Relaxed crystal structures

Sc2GeN (P63/mmc), relaxed in r2SCAN:
{"group": "P6_3/mmc", "cell": {"a": 3.24, "c": 13.497}, "sites": [["Sc", "4f", "1/3", "2/3", 0.5901], ["Ge", "2c", "1/3", "2/3", 0.25], ["N", "2a", 0, 0, 0]]}

Hf2GeP (P63/mmc), relaxed in r2SCAN:
{"group": "P6_3/mmc", "cell": {"a": 3.736, "c": 12.608}, "sites": [["Hf", "4f", "1/3", "2/3", 0.6161], ["Ge", "2c", "1/3", "2/3", 0.25], ["P", "2a", 0, 0, 0]]}

Nb2GeN (P63/mmc), relaxed in r2SCAN:
{"group": "P6_3/mmc", "cell": {"a": 3.28, "c": 12.129}, "sites": [["Nb", "4f", "1/3", "2/3", 0.5908], ["Ge", "2c", "1/3", "2/3", 0.25], ["N", "2a", 0, 0, 0]]}

SrNi2Ge (P63/mmc), relaxed in r2SCAN:
{"group": "P6_3/mmc", "cell": {"a": 4.096, "c": 10.477}, "sites": [["Sr", "2c", "1/3", "2/3", 0.25], ["Ni", "4f", "1/3", "2/3", 0.5325], ["Ge", "2a", 0, 0, 0]]}

SrNi2Ge (P63/mmc), relaxed in PBEsol:
{"group": "P6_3/mmc", "cell": {"a": 4.078, "c": 10.356}, "sites": [["Sr", "2c", "1/3", "2/3", 0.25], ["Ni", "4f", "1/3", "2/3", 0.5334], ["Ge", "2a", 0, 0, 0]]}
